Relaxed structures: Cmcm TiSi2(021) on F-43m SiGe(110)

3 cells of TiSi2(021) on 4 of SiGe(110), with [3-12] along [1-1-1]; the film is strained by +4.7% and +2.5% in the plane and −1.6% along its normal. The learned potential PET-MAD placed the film on the substrate, for up to three pairs of terminations. DFT then relaxed up to 6 Å on each side of the interface, with the rest of the substrate held and the rest of the film rigid, and the same atoms of each slab alone.

The strained slab of Cmcm TiSi2(021) alone (48 Si and 24 Ti atoms), relaxed in r2SCAN+rVV10:
72
Lattice="7.8213 5.5305 0 -7.8213 5.5305 0 0 0 25.6" pbc="T T F"
Si -3.102 3.017 7.01
Si 4.72 4.861 7.009
Si -3.102 6.704 7.009
Si 1.151 1.174 7.321
Si 1.15 4.861 7.321
Si 1.15 8.548 7.321
Ti -1.446 1.174 8.051
Ti -1.446 4.861 8.051
Ti -1.446 8.548 8.051
Ti 3.116 3.017 8.297
Ti -4.705 4.861 8.297
Ti 3.116 6.704 8.297
Si 0.438 3.017 8.791
Si 0.437 6.704 8.792
Si 0.437 10.391 8.791
Si -2.887 3.017 9.299
Si 4.935 4.861 9.299
Si -2.887 6.704 9.299
Si 2.674 4.861 10.073
Si -5.147 6.705 10.073
Si 2.674 8.548 10.073
Si -0.437 1.175 10.462
Si -0.437 4.862 10.462
Si -0.437 8.549 10.462
Ti -3.069 4.86 11.116
Ti 4.752 6.703 11.116
Ti -3.069 8.547 11.116
Ti 1.361 3.018 11.396
Ti -6.46 4.862 11.396
Ti 1.361 6.705 11.396
Si -1.264 3.018 11.985
Si 6.557 4.861 11.985
Si -1.265 6.705 11.985
Si 3.369 4.858 12.399
Si -4.452 6.701 12.399
Si 3.369 8.545 12.399
Si 1.093 1.177 13.205
Si 1.093 4.864 13.205
Si 1.093 8.551 13.205
Si -2.108 4.863 13.582
Si 5.713 6.707 13.582
Si -2.108 8.55 13.582
Ti 3.116 3.015 14.19
Ti -4.705 4.858 14.19
Ti 3.116 6.702 14.19
Ti -0.28 3.016 14.451
Ti -0.28 6.703 14.451
Ti -0.28 10.39 14.451
Si -2.897 3.02 15.1
Si 4.925 4.863 15.1
Si -2.897 6.707 15.1
Si 1.783 4.861 15.519
Si -6.038 6.704 15.519
Si 1.783 8.548 15.519
Si -0.497 1.173 16.274
Si -0.497 4.86 16.274
Si -0.497 8.547 16.274
Si 4.048 3.018 16.721
Si -3.774 4.862 16.721
Si 4.048 6.705 16.721
Ti 1.389 3.015 17.314
Ti -6.433 4.859 17.314
Ti 1.389 6.702 17.314
Ti -1.911 3.017 17.53
Ti 5.91 4.861 17.53
Ti -1.911 6.704 17.53
Si 3.317 4.862 18.156
Si -4.504 6.705 18.156
Si 3.318 8.549 18.156
Si -0.312 1.174 18.57
Si -0.312 4.861 18.57
Si -0.312 8.548 18.57
